Relaxed point defects in Mg2InSbN4 (Pmn21)

Each is one defect in a periodic cell, named by the atoms that it adds and removes. Nearby atoms may have rearranged, and its site needn't be the most stable one. Unless it was free, the lattice is the bulk crystal's, which may come from another functional.

Bi in place of one Mg atom (BiIn20Mg39N80Sb20, charge +1), relaxed in r2SCAN:
160
Lattice="-13.6626 0 0 -6.8313 -5.9434 10.9729 -6.8313 11.8867 5.4865" pbc="T T T"
Mg -15.369 -1.002 2.74
Mg -8.545 -1.001 2.738
Mg -5.116 -0.989 2.728
In -6.816 1.992 2.74
Sb -3.422 1.958 2.722
Mg -5.116 4.948 2.746
Mg -11.936 -1.061 2.824
In -13.703 2.021 2.833
Sb -10.207 1.988 2.793
Mg -15.386 4.967 2.752
Mg -11.95 4.967 2.761
Mg -8.536 4.961 2.75
N -11.853 0.975 3.336
N -10.246 3.899 3.332
N -3.413 3.871 3.304
N -15.483 0.966 3.406
N -8.618 0.972 3.414
N -5.026 0.978 3.397
N -15.469 6.938 3.397
N -11.858 6.939 3.395
N -8.634 6.932 3.392
N -5.025 6.925 3.392
N -6.831 4.028 3.464
N -13.665 4.062 3.481
In -17.075 -1.959 5.437
Sb -6.829 -1.947 5.433
Sb -13.667 -1.977 5.469
In -10.232 -2.011 5.496
Mg -15.374 0.984 5.498
Mg -11.96 0.978 5.47
Mg -8.521 0.983 5.506
Mg -5.128 0.992 5.488
In -17.078 3.945 5.485
Sb -13.662 3.993 5.48
In -10.253 3.963 5.517
Sb -6.833 3.973 5.464
Mg -18.792 6.901 5.486
Mg -15.353 6.912 5.488
Mg -11.965 6.94 5.488
Mg -8.56 6.897 5.482
In -17.022 9.791 5.469
Sb -6.867 9.821 5.458
Sb -13.66 9.925 5.457
In -10.252 9.89 5.482
N -13.658 2.062 6.017
N -6.827 2.061 6.05
N -6.859 7.928 6.046
N -13.668 8.014 6.043
N -15.271 -0.99 6.14
N -12.047 -0.995 6.118
N -8.435 -0.992 6.14
N -5.219 -0.987 6.126
N -18.883 4.938 6.141
N -15.277 4.95 6.144
N -8.442 4.94 6.142
N -12.055 4.971 6.15
N -15.282 10.901 6.127
N -12.052 10.905 6.127
N -8.418 10.893 6.129
N -17.08 1.905 6.212
N -10.251 1.902 6.186
N -17.07 7.788 6.217
N -10.249 7.853 6.199
N -18.866 10.625 6.243
Sb -17.03 -3.949 8.123
In -13.649 -3.958 8.227
Sb -10.247 -3.991 8.209
In -6.884 -3.914 8.151
Mg -18.786 -0.984 8.213
Mg -15.371 -0.986 8.224
Mg -11.949 -0.996 8.218
Mg -8.552 -0.986 8.225
Sb -17.08 1.957 8.209
In -13.662 1.979 8.206
Sb -10.25 1.952 8.188
In -6.829 1.993 8.226
Mg -18.779 4.943 8.231
Mg -15.381 4.943 8.229
Mg -8.541 4.943 8.227
Mg -11.951 4.957 8.238
In -20.491 7.907 8.226
Sb -17.071 7.879 8.213
In -13.663 7.929 8.223
Sb -10.243 7.899 8.197
N -17.085 -2.064 8.78
N -10.246 -2.074 8.788
N -17.079 3.87 8.793
N -10.248 3.867 8.766
N -17.049 9.791 8.811
N -10.246 9.821 8.757
N -13.664 -1.915 8.947
N -18.69 0.978 8.887
N -15.466 0.981 8.878
N -11.858 0.977 8.867
N -8.637 0.986 8.868
N -13.666 4.02 8.927
N -18.686 6.916 8.888
N -15.458 6.913 8.88
N -11.856 6.933 8.876
N -8.637 6.916 8.867
N -13.657 9.981 8.926
N -6.832 -1.906 8.957
N -20.492 4.031 8.952
N -20.507 9.949 8.962
Sb -13.657 -1.954 10.947
In -17.056 -1.907 10.949
Sb -20.491 3.988 10.949
Sb -13.666 3.977 10.923
In -10.24 3.954 10.94
Mg -22.18 6.926 10.946
Bi -18.812 -4.993 10.989
Mg -15.302 -4.956 10.959
Mg -11.964 -4.953 10.973
Mg -8.598 -4.962 10.973
In -10.257 -1.986 10.969
Sb -20.538 -1.874 10.952
Mg -18.794 1.012 10.978
Mg -15.356 1.009 10.968
Mg -11.96 0.991 10.96
Mg -8.551 1.032 10.958
In -17.075 3.955 10.97
Mg -18.787 6.925 10.978
Mg -15.366 6.924 10.961
Mg -11.955 6.939 10.963
N -13.645 -3.867 11.535
N -20.5 2.074 11.531
N -13.655 2.07 11.521
N -20.49 7.998 11.542
N -13.668 8.021 11.49
N -20.678 -3.76 11.626
N -18.887 -0.977 11.634
N -15.257 -0.959 11.628
N -12.053 -0.977 11.625
N -8.48 -0.924 11.627
N -22.107 4.961 11.618
N -18.88 4.955 11.629
N -15.264 4.956 11.623
N -12.049 4.953 11.578
N -23.883 7.88 11.63
N -10.273 -4.027 11.699
N -17.074 1.911 11.693
N -10.261 1.924 11.683
N -17.073 7.838 11.702
N -16.926 -3.933 11.75
Mg -11.946 4.902 13.642
Sb -23.912 1.954 13.678
In -20.497 1.995 13.708
Sb -17.075 1.964 13.691
In -13.66 1.973 13.691
Mg -22.208 4.947 13.707
Mg -18.776 4.947 13.717
Mg -15.366 4.945 13.715
N -25.522 6.931 14.15
N -23.912 3.872 14.272
N -17.07 3.878 14.278
N -20.495 4.037 14.434
N -13.646 4.024 14.442
N -22.309 6.929 14.36
N -18.685 6.92 14.373
N -15.457 6.926 14.372

Bi in place of one Mg atom (BiIn20Mg39N80Sb20, charge +2, atomic moments summing to 0.7 μB), loosely relaxed in r2SCAN:
160
Lattice="-13.6626 0 0 -6.8313 -5.9434 10.9729 -6.8313 11.8867 5.4865" pbc="T T T"
Mg -15.376 -1.006 2.748
Mg -8.543 -1.005 2.74
Mg -5.117 -0.991 2.734
In -6.814 1.999 2.746
Sb -3.424 1.962 2.727
Mg -5.117 4.952 2.748
Mg -11.938 -1.051 2.839
Sb -10.221 1.982 2.809
Mg -15.387 4.965 2.758
Mg -11.95 4.97 2.764
Mg -8.529 4.967 2.757
In -13.709 2.018 2.864
N -11.862 0.974 3.339
N -10.243 3.894 3.317
N -3.414 3.873 3.307
N -15.485 0.965 3.405
N -8.624 0.974 3.4
N -5.027 0.978 3.397
N -15.469 6.938 3.396
N -11.854 6.94 3.393
N -8.627 6.938 3.397
N -5.026 6.93 3.392
N -6.83 4.03 3.467
N -13.663 4.059 3.474
In -17.08 -1.97 5.443
Sb -6.828 -1.952 5.435
Sb -6.889 9.843 5.445
Sb -13.669 -1.976 5.467
In -10.235 -2.01 5.493
Mg -15.379 0.981 5.503
Mg -11.962 0.979 5.484
Mg -8.52 0.984 5.503
Mg -5.129 0.992 5.49
In -17.079 3.946 5.49
Sb -13.661 3.996 5.479
In -10.247 3.969 5.518
Sb -6.829 3.976 5.467
Mg -18.788 6.905 5.482
Mg -15.357 6.918 5.486
Mg -11.96 6.942 5.485
Mg -8.545 6.911 5.485
In -16.997 9.797 5.459
Sb -13.657 9.926 5.456
In -10.262 9.89 5.479
N -13.663 2.065 6.014
N -6.828 2.063 6.048
N -13.667 8.015 6.04
N -15.277 -0.998 6.137
N -12.049 -0.997 6.115
N -8.435 -0.995 6.132
N -5.218 -0.991 6.123
N -18.882 4.946 6.142
N -15.276 4.955 6.142
N -12.052 4.971 6.14
N -8.438 4.952 6.141
N -6.835 7.966 6.056
N -15.277 10.904 6.133
N -12.053 10.908 6.133
N -8.427 10.9 6.136
N -17.082 1.906 6.212
N -10.248 1.905 6.18
N -17.077 7.811 6.216
N -10.242 7.856 6.197
N -18.863 10.716 6.211
Sb -17.016 -3.944 8.148
In -6.902 -3.915 8.148
In -13.642 -3.958 8.224
Sb -10.249 -3.989 8.207
Mg -18.782 -0.978 8.204
Mg -15.364 -0.981 8.221
Mg -11.949 -0.994 8.215
Mg -8.553 -0.984 8.216
Sb -10.248 1.95 8.187
Sb -17.079 1.956 8.21
In -13.662 1.981 8.207
In -6.828 1.992 8.226
Mg -18.779 4.94 8.233
Mg -15.38 4.943 8.23
Mg -8.54 4.941 8.23
Mg -11.948 4.952 8.23
In -20.493 7.906 8.242
Sb -17.075 7.882 8.215
In -13.663 7.926 8.217
Sb -10.244 7.897 8.194
N -17.083 -2.061 8.786
N -10.244 -2.073 8.785
N -17.078 3.869 8.792
N -10.247 3.865 8.765
N -17.058 9.796 8.801
N -10.249 9.815 8.766
N -13.663 -1.918 8.947
N -6.826 -1.911 8.947
N -18.689 0.975 8.888
N -15.464 0.98 8.878
N -11.858 0.977 8.863
N -8.636 0.98 8.87
N -13.663 4.023 8.928
N -18.686 6.915 8.887
N -15.46 6.916 8.877
N -11.856 6.929 8.867
N -8.64 6.916 8.873
N -13.658 9.974 8.929
N -20.492 4.029 8.952
N -20.505 9.952 8.956
Sb -13.656 -1.955 10.947
Sb -20.515 -1.872 10.934
In -17.051 -1.89 10.946
In -10.24 3.949 10.939
Sb -20.492 3.983 10.948
Sb -13.665 3.98 10.924
Mg -11.96 6.929 10.945
Bi -18.812 -4.975 10.996
Mg -15.296 -4.967 10.959
Mg -8.609 -4.972 10.967
Mg -11.964 -4.949 10.979
In -10.263 -1.986 10.962
Mg -18.789 1.019 10.978
Mg -15.353 1.01 10.968
Mg -11.959 0.992 10.955
Mg -8.545 1.019 10.961
In -17.077 3.954 10.967
Mg -22.189 6.918 10.954
Mg -18.791 6.921 10.978
Mg -15.368 6.921 10.958
N -13.656 -3.865 11.541
N -20.5 2.067 11.533
N -13.652 2.072 11.52
N -20.497 7.997 11.539
N -13.661 8.011 11.498
N -20.625 -3.8 11.611
N -22.125 -0.959 11.629
N -18.879 -0.981 11.634
N -15.259 -0.967 11.634
N -12.053 -0.977 11.625
N -22.109 4.955 11.619
N -18.882 4.952 11.629
N -15.265 4.956 11.619
N -12.048 4.958 11.591
N -16.979 -3.964 11.731
N -10.263 -4.021 11.701
N -17.069 1.911 11.695
N -10.256 1.916 11.682
N -17.074 7.838 11.699
N -23.905 7.861 11.661
Mg -11.944 4.89 13.649
Sb -23.911 1.951 13.675
In -20.494 1.996 13.708
Sb -17.072 1.966 13.692
In -13.658 1.973 13.684
Mg -22.204 4.943 13.703
Mg -18.776 4.947 13.715
Mg -15.374 4.947 13.704
N -25.526 6.932 14.234
N -23.911 3.873 14.274
N -17.069 3.881 14.28
N -20.494 4.038 14.436
N -13.651 4.033 14.438
N -22.305 6.925 14.368
N -18.683 6.92 14.376
N -15.459 6.924 14.374

Bi in place of one Mg atom (BiIn8Mg15N32Sb8, charge +3), loosely relaxed in HSE06:
64
Lattice="6.8313 5.9434 -5.4865 6.8313 -5.9434 -5.4865 -6.8313 5.9434 -5.4865" pbc="T T T"
Mg 5.127 4.961 -13.721
N 3.407 3.869 -13.158
N 5.003 6.932 -13.069
N 6.818 4.022 -12.988
Bi 1.693 0.993 -10.951
Mg 5.193 0.974 -10.993
Mg 8.533 1.009 -10.971
Mg 11.884 0.972 -10.991
Sb 6.832 3.983 -11.004
In 3.444 4.052 -11.014
Mg 1.708 6.944 -10.972
Mg 5.119 6.927 -10.972
N -0.026 2.082 -10.376
N 6.823 2.089 -10.406
N 0.004 8.016 -10.386
N 1.62 4.934 -10.331
N 5.23 4.948 -10.321
N 3.433 1.934 -10.239
N 10.244 1.928 -10.235
N 3.413 7.846 -10.228
In 6.847 1.986 -8.251
Sb 10.228 1.956 -8.253
Mg 5.11 -0.994 -8.238
Mg 8.542 -0.976 -8.246
Sb 3.43 1.975 -8.164
Mg -1.717 4.945 -8.233
Mg 1.708 4.961 -8.228
Mg 5.122 4.961 -8.234
In 0.019 7.935 -8.21
Sb 3.404 7.902 -8.242
Mg 1.717 -1.03 -8.15
In -0.046 2.016 -8.107
N 3.425 -2.083 -7.666
N 1.794 0.99 -7.658
N -3.419 3.864 -7.661
N 3.417 3.876 -7.664
N 5.033 0.994 -7.585
N 8.63 0.993 -7.576
N -1.816 6.931 -7.588
N 1.807 6.931 -7.579
N 5.026 6.941 -7.586
N 6.841 -1.932 -7.517
N -0.001 4.047 -7.5
N 6.836 4.03 -7.502
In 3.408 -2.006 -5.502
Sb 6.836 -1.89 -5.548
Mg 1.694 0.984 -5.511
Mg 5.131 0.98 -5.479
In -3.325 3.869 -5.518
Sb 6.755 3.928 -5.54
Sb 0.014 4.011 -5.515
In 3.389 3.978 -5.487
N 0.004 2.088 -4.968
N 1.61 -0.983 -4.865
N 5.225 -1.015 -4.843
N 3.401 1.917 -4.773
N -5.215 4.914 -4.833
N -1.606 4.956 -4.843
N 1.61 4.97 -4.841
N 5.221 4.954 -4.846
Mg 1.716 -1.054 -2.794
In -0.085 2.029 -2.833
Sb 3.481 2.001 -2.807
N 1.795 1.004 -2.113

Bi in place of one Mg atom (BiIn8Mg15N32Sb8, charge +2, atomic moments summing to 0.7 μB), loosely relaxed in HSE06:
64
Lattice="6.8313 5.9434 -5.4865 6.8313 -5.9434 -5.4865 -6.8313 5.9434 -5.4865" pbc="T T T"
Mg 5.134 4.964 -13.723
N 3.413 3.878 -13.165
N 5.013 6.936 -13.067
N 6.818 4.017 -12.982
Mg 5.186 0.99 -10.99
Mg 8.535 1.009 -10.976
Mg 11.9 0.986 -10.985
In 3.445 4.043 -11.01
Sb 6.833 3.983 -11
Mg 1.707 6.939 -10.968
Mg 5.132 6.928 -10.975
Bi 1.685 0.969 -10.95
N 6.838 2.087 -10.407
N -0.011 7.99 -10.393
N -0.098 2.146 -10.348
N 1.615 4.94 -10.334
N 5.239 4.958 -10.319
N 10.237 1.921 -10.236
N 3.492 1.983 -10.218
N 3.426 7.827 -10.229
Sb 10.238 1.957 -8.255
Mg 5.111 -0.986 -8.236
Mg 8.542 -0.974 -8.237
Sb 3.441 1.992 -8.184
In 6.85 1.988 -8.249
Mg -1.72 4.959 -8.232
Mg 1.714 4.964 -8.234
Mg 5.133 4.964 -8.228
In 0.014 7.933 -8.221
Sb 3.414 7.901 -8.244
Mg 1.723 -1.035 -8.142
In -0.037 2.032 -8.131
N 3.435 -2.088 -7.655
N 1.805 1 -7.653
N -3.415 3.863 -7.664
N 3.422 3.892 -7.658
N 5.037 1.001 -7.587
N 8.638 0.997 -7.574
N -1.821 6.946 -7.59
N 1.811 6.936 -7.583
N 5.036 6.946 -7.585
N 6.836 -1.919 -7.509
N 6.844 4.026 -7.496
N 0.001 4.063 -7.497
In 3.418 -2.006 -5.493
Sb 6.813 -1.882 -5.533
Mg 1.702 0.996 -5.509
Mg 5.123 0.989 -5.492
In -3.338 3.864 -5.512
Sb 6.78 3.915 -5.526
Sb 0.011 4.02 -5.514
In 3.401 3.995 -5.49
N 0.004 2.1 -4.973
N 1.614 -0.984 -4.877
N 5.206 -0.98 -4.84
N 3.411 1.943 -4.797
N -5.203 4.785 -4.779
N -1.612 4.961 -4.844
N 1.609 4.976 -4.835
N 5.238 4.958 -4.847
Mg 1.719 -1.041 -2.801
In -0.063 2.036 -2.829
Sb 3.465 2.005 -2.823
N 1.8 1.009 -2.212

Bi in place of one Mg atom (BiIn8Mg15N32Sb8, charge +1), loosely relaxed in HSE06:
64
Lattice="6.8313 5.9434 -5.4865 6.8313 -5.9434 -5.4865 -6.8313 5.9434 -5.4865" pbc="T T T"
Mg 5.143 4.95 -13.725
N 3.423 3.866 -13.169
N 5.026 6.921 -13.064
N 6.824 3.999 -12.982
Bi 1.695 0.949 -10.954
Mg 5.186 0.993 -10.984
Mg 8.542 0.995 -10.978
Mg 11.922 0.986 -10.974
In 3.454 4.023 -11.003
Sb 6.84 3.967 -11.002
Mg 1.713 6.921 -10.966
Mg 5.152 6.916 -10.977
N 6.858 2.072 -10.406
N -0.019 7.946 -10.401
N -0.146 2.174 -10.32
N 1.615 4.931 -10.336
N 5.259 4.956 -10.318
N 10.236 1.901 -10.234
N 3.554 2.012 -10.198
N 3.445 7.793 -10.229
Sb 10.252 1.938 -8.252
Mg 5.117 -0.995 -8.237
Mg 8.546 -0.991 -8.227
Sb 3.461 1.997 -8.198
In 6.856 1.976 -8.246
Mg -1.72 4.956 -8.233
Mg 1.724 4.956 -8.24
Mg 5.153 4.953 -8.223
In 0.017 7.918 -8.234
Sb 3.431 7.885 -8.248
Mg 1.733 -1.052 -8.15
In -0.024 2.03 -8.15
N -3.406 3.845 -7.667
N 3.432 3.897 -7.653
N 3.45 -2.106 -7.649
N 1.823 0.997 -7.649
N 5.048 0.988 -7.589
N 8.648 0.983 -7.572
N -1.821 6.944 -7.592
N 1.821 6.929 -7.584
N 5.052 6.936 -7.58
N 6.836 -1.923 -7.498
N 6.86 4.008 -7.489
N 0.008 4.066 -7.497
In 3.431 -2.023 -5.49
Sb 6.799 -1.9 -5.512
Mg 1.717 0.993 -5.498
Mg 5.12 0.981 -5.505
In -3.356 3.846 -5.502
Sb 6.814 3.885 -5.507
Sb 0.012 4.015 -5.517
In 3.421 4.001 -5.493
N 0.01 2.099 -4.979
N 1.625 -1.002 -4.894
N 5.192 -0.965 -4.839
N 3.431 1.957 -4.824
N 5.264 4.947 -4.848
N -1.614 4.95 -4.849
N 1.613 4.966 -4.831
N -5.194 4.687 -4.74
Mg 1.728 -1.045 -2.812
In -0.035 2.024 -2.825
Sb 3.456 1.99 -2.846
N 1.811 0.992 -2.306

O in place of one N atom (In8Mg16N31OSb8, charge +1), loosely relaxed in HSE06:
64
Lattice="6.8313 5.9434 -5.4865 6.8313 -5.9434 -5.4865 -6.8313 5.9434 -5.4865" pbc="T T T"
Mg 5.118 4.945 -13.723
N 3.414 3.86 -13.164
N 5.03 6.954 -13.084
N 6.832 4.033 -12.993
Mg 1.712 0.99 -10.997
Mg 5.132 1.016 -10.992
Mg 8.533 1.015 -10.992
Mg 11.953 0.99 -10.996
In 3.415 3.948 -10.991
Sb 6.832 3.985 -11.005
Mg 1.701 6.936 -10.983
Mg 5.115 6.927 -10.984
N 0.001 2.088 -10.424
N 6.832 2.083 -10.414
N 0.001 8.028 -10.424
N 3.414 1.918 -10.258
N 10.25 1.917 -10.258
N 1.598 4.94 -10.33
N 5.22 4.948 -10.343
N 3.415 7.859 -10.253
In 0 1.898 -8.29
Sb 3.42 1.964 -8.275
Sb 10.245 1.965 -8.275
Sb 3.413 7.902 -8.267
In 0.001 7.959 -8.257
Mg 1.715 -0.998 -8.237
Mg 5.108 -0.991 -8.243
Mg 8.556 -0.991 -8.244
In 6.832 1.996 -8.245
Mg 5.115 4.945 -8.245
Mg -1.726 4.962 -8.24
Mg 1.728 4.963 -8.242
N 3.418 -2.083 -7.677
N -3.392 3.862 -7.673
N 3.394 3.862 -7.673
N 1.803 1.011 -7.598
N 5.019 0.991 -7.602
N 8.646 0.991 -7.603
N -1.795 6.935 -7.603
N 1.798 6.935 -7.604
N 5.023 6.933 -7.607
N 6.832 -1.922 -7.537
O 0.002 4.023 -7.461
N 6.832 4.024 -7.511
In 3.418 -1.995 -5.504
Sb 6.832 -1.957 -5.545
Mg 1.718 0.983 -5.498
Mg 5.133 0.992 -5.496
In -3.439 3.934 -5.507
In 3.443 3.935 -5.506
Sb 6.833 3.987 -5.524
Sb -0.003 3.98 -5.431
N 0.002 2.075 -4.96
N 1.613 -0.996 -4.857
N -5.223 4.954 -4.852
N -1.615 4.954 -4.893
N 1.615 4.951 -4.896
N 5.226 4.954 -4.852
N 5.235 -1.003 -4.842
N 3.418 1.916 -4.766
Mg 1.717 -0.998 -2.758
In 0.001 1.972 -2.75
Sb 3.421 1.958 -2.78
N 1.811 0.991 -2.121

O in place of one N atom (In8Mg16N31OSb8, atomic moments summing to 0.6 μB), relaxed in HSE06:
64
Lattice="6.8313 5.9434 -5.4865 6.8313 -5.9434 -5.4865 -6.8313 5.9434 -5.4865" pbc="T T T"
Mg 5.123 4.948 -13.732
N 3.421 3.863 -13.173
N 5.033 6.95 -13.09
N 6.838 4.035 -13.002
Mg 1.718 0.991 -11.003
Mg 5.137 1.015 -10.997
Mg 8.539 1.014 -10.999
Mg 11.959 0.992 -11.004
In 3.422 3.955 -10.999
Sb 6.838 3.992 -11.012
Mg 1.705 6.938 -10.991
Mg 5.123 6.932 -10.991
N 0.007 2.089 -10.44
N 6.838 2.088 -10.426
N 0.007 8.033 -10.433
N 3.42 1.924 -10.267
N 10.256 1.923 -10.268
N 1.605 4.946 -10.338
N 5.226 4.954 -10.347
N 3.419 7.861 -10.263
In 0.006 1.908 -8.296
Sb 3.427 1.963 -8.28
In 6.838 1.996 -8.253
Sb 10.251 1.964 -8.282
Mg 5.121 4.949 -8.25
Mg -1.717 4.966 -8.251
Mg 1.73 4.964 -8.253
Sb 3.418 7.901 -8.274
In 0.007 7.956 -8.262
Mg 1.723 -0.996 -8.245
Mg 5.114 -0.987 -8.247
Mg 8.562 -0.987 -8.249
N 3.424 -2.082 -7.686
N -3.386 3.863 -7.682
N 3.399 3.864 -7.682
N 1.811 1.007 -7.604
N 5.028 0.994 -7.606
N 8.649 0.994 -7.607
N -1.789 6.935 -7.606
N 1.802 6.934 -7.608
N 5.027 6.934 -7.611
N 6.839 -1.918 -7.543
O 0.007 4.04 -7.494
N 6.838 4.027 -7.52
In 3.425 -1.988 -5.512
Sb 6.836 -1.951 -5.549
Mg 1.722 0.988 -5.505
Mg 5.14 0.995 -5.504
In -3.428 3.941 -5.511
In 3.444 3.941 -5.51
Sb 6.838 3.994 -5.53
Sb 0.005 3.993 -5.449
N 0.007 2.082 -4.969
N 1.619 -0.99 -4.861
N -5.216 4.958 -4.858
N -1.614 4.96 -4.886
N 1.627 4.959 -4.889
N 5.231 4.959 -4.858
N 5.239 -0.995 -4.849
N 3.425 1.917 -4.775
Mg 1.723 -0.995 -2.764
In 0.007 1.976 -2.761
Sb 3.428 1.959 -2.786
N 1.819 0.991 -2.125

O in place of one N atom (In8Mg16N31OSb8, charge -1), loosely relaxed in HSE06:
64
Lattice="6.8313 5.9434 -5.4865 6.8313 -5.9434 -5.4865 -6.8313 5.9434 -5.4865" pbc="T T T"
Mg 5.118 4.952 -13.721
N 3.446 3.842 -13.165
N 5.039 6.952 -13.054
N 6.832 4.028 -12.988
Mg 1.724 0.976 -10.999
Mg 11.941 0.976 -10.999
In 3.441 3.938 -11.01
Sb 6.833 3.982 -10.998
Mg 1.717 6.967 -11.003
Mg 5.133 0.949 -10.945
Mg 8.531 0.949 -10.946
Mg 5.163 6.96 -10.923
Sb 0 3.989 -10.829
N 0.001 2.001 -10.504
N 6.832 2.077 -10.421
N 1.695 5 -10.45
N 0.001 8.028 -10.407
N 5.228 4.942 -10.329
N 3.415 1.919 -10.236
N 10.249 1.919 -10.237
N 3.415 7.87 -10.245
O 0.001 4.011 -8.574
Mg -1.72 4.958 -8.356
Mg 1.722 4.957 -8.356
In 0.001 1.915 -8.336
In 6.832 1.999 -8.254
Sb 3.398 7.885 -8.26
Mg 1.715 -0.991 -8.234
Sb 3.407 1.974 -8.249
Sb 10.258 1.974 -8.25
Mg 5.108 4.948 -8.227
In 0.001 7.935 -8.232
Mg 5.143 -1.008 -8.14
Mg 8.522 -1.007 -8.14
N 3.387 -2.102 -7.679
N -3.373 3.875 -7.654
N 3.375 3.875 -7.655
N 1.795 1.008 -7.567
N 5.022 1.028 -7.595
N 8.643 1.029 -7.596
N -1.785 6.906 -7.585
N 1.787 6.906 -7.586
N 4.99 6.918 -7.587
N 6.832 4.028 -7.5
N 6.832 -1.919 -7.37
Sb 0.001 3.964 -5.576
In 3.392 -2.005 -5.524
Mg 5.115 1.024 -5.516
In -3.363 3.973 -5.46
In 3.365 3.973 -5.46
Sb 6.832 3.987 -5.511
Mg 1.67 1.016 -5.437
N 5.137 -0.943 -4.963
N 1.605 -1.001 -4.842
N 3.418 1.928 -4.758
N 0.001 2.08 -4.785
N -5.216 4.941 -4.845
N 5.218 4.942 -4.845
N -1.597 4.944 -4.732
N 1.599 4.944 -4.733
Sb 3.436 1.942 -2.773
Mg 1.726 -0.995 -2.74
In 0.001 2.031 -2.651
N 1.844 0.975 -2.1

Zr in place of one In atom (In7Mg16N32Sb8Zr, charge +1), loosely relaxed in r2SCAN:
64
Lattice="6.8313 5.9434 -5.4865 6.8313 -5.9434 -5.4865 -6.8313 5.9434 -5.4865" pbc="T T T"
Mg 5.113 4.935 -13.72
N 3.413 3.873 -13.163
N 5.054 6.969 -13.103
N 6.833 4.045 -12.996
Mg 1.713 0.986 -10.973
Mg 5.137 0.998 -10.981
Mg 8.53 0.998 -10.981
Mg 11.954 0.986 -10.974
In 3.419 3.953 -10.987
Sb 6.833 3.987 -10.996
Mg 1.701 6.938 -10.969
Mg 5.114 6.926 -10.967
N 6.833 2.073 -10.412
N 0.002 8.016 -10.416
N 3.421 1.91 -10.26
N 10.246 1.91 -10.26
N 0.001 2.096 -10.3
N 1.613 4.956 -10.326
N 5.218 4.961 -10.328
N 3.419 7.854 -10.256
Sb 3.448 1.969 -8.268
Sb 10.217 1.968 -8.268
Sb 3.418 7.901 -8.256
Mg 1.722 -1.009 -8.234
Mg 5.122 -1.001 -8.236
Mg 8.544 -1.001 -8.235
Zr 0.006 1.988 -8.2
In 6.834 1.992 -8.237
Mg -1.728 4.966 -8.239
Mg 1.731 4.964 -8.239
Mg 5.122 4.954 -8.232
In 0.003 7.947 -8.241
N 3.423 -2.07 -7.677
N -3.412 3.874 -7.67
N 3.417 3.874 -7.67
N 1.784 1.023 -7.615
N 5.031 0.972 -7.58
N 8.636 0.972 -7.579
N -1.799 6.931 -7.585
N 1.803 6.93 -7.584
N 5.035 6.933 -7.576
N 6.833 -1.933 -7.513
N 0.002 3.968 -7.529
N 6.834 4.032 -7.514
In 3.415 -1.99 -5.502
Sb 6.833 -1.94 -5.518
Mg 1.722 0.983 -5.479
Mg 5.134 0.995 -5.484
In -3.423 3.952 -5.491
Sb 0.003 3.989 -5.499
In 3.426 3.951 -5.491
Sb 6.834 3.985 -5.515
N 0.002 2.056 -4.977
N -1.607 4.957 -4.852
N 1.611 4.957 -4.852
N 1.617 -0.982 -4.841
N 5.22 -0.987 -4.839
N 3.417 1.911 -4.769
N -5.221 4.963 -4.835
N 5.225 4.963 -4.834
In 0.002 1.973 -2.781
Sb 3.417 1.958 -2.77
Mg 1.713 -0.99 -2.745
N 1.801 0.989 -2.089

Zr in place of one In atom (In7Mg16N32Sb8Zr, charge +1), relaxed in HSE06:
64
Lattice="6.8313 5.9434 -5.4865 6.8313 -5.9434 -5.4865 -6.8313 5.9434 -5.4865" pbc="T T T"
Mg 5.114 4.937 -13.72
N 3.415 3.862 -13.157
N 5.062 6.988 -13.114
N 6.833 4.039 -12.985
Mg 1.712 0.987 -10.976
Mg 5.136 0.999 -10.981
Mg 8.531 0.999 -10.981
Mg 11.954 0.987 -10.976
In 3.421 3.946 -10.986
Sb 6.833 3.986 -10.997
Mg 1.701 6.939 -10.97
Mg 5.113 6.926 -10.965
N 6.833 2.085 -10.408
N 0.002 8.028 -10.409
N 0.001 2.108 -10.283
N 1.612 4.944 -10.334
N 5.221 4.95 -10.337
N 3.419 1.915 -10.248
N 10.248 1.916 -10.248
N 3.418 7.86 -10.246
Sb 3.444 1.971 -8.267
Sb 10.222 1.97 -8.267
Sb 3.417 7.904 -8.258
Mg 1.721 -1.007 -8.234
Mg 5.122 -1.002 -8.234
Mg 8.544 -1.002 -8.234
Zr 0.004 1.992 -8.199
In 6.833 1.998 -8.238
Mg -1.725 4.963 -8.239
Mg 1.729 4.963 -8.239
Mg 5.123 4.952 -8.232
In 0.003 7.952 -8.241
N 3.421 -2.081 -7.671
N -3.41 3.862 -7.664
N 3.415 3.863 -7.664
N 1.775 1.043 -7.627
N 5.026 0.985 -7.59
N 8.64 0.985 -7.589
N -1.802 6.94 -7.594
N 1.806 6.939 -7.594
N 5.031 6.944 -7.587
N 6.833 -1.939 -7.498
N 0.002 3.948 -7.52
N 6.833 4.025 -7.5
In 3.414 -1.997 -5.5
Sb 6.833 -1.944 -5.514
Mg 1.722 0.983 -5.478
Mg 5.134 0.996 -5.484
In -3.422 3.946 -5.493
In 3.426 3.946 -5.493
Sb 0.003 3.985 -5.502
Sb 6.833 3.984 -5.514
N 0.002 2.068 -4.97
N 1.614 -0.993 -4.85
N -1.604 4.945 -4.861
N 1.608 4.945 -4.861
N 5.222 -1 -4.848
N 3.418 1.917 -4.759
N -5.224 4.953 -4.843
N 5.227 4.954 -4.843
In 0.003 1.981 -2.777
Sb 3.418 1.96 -2.771
Mg 1.712 -0.992 -2.745
N 1.805 1 -2.1
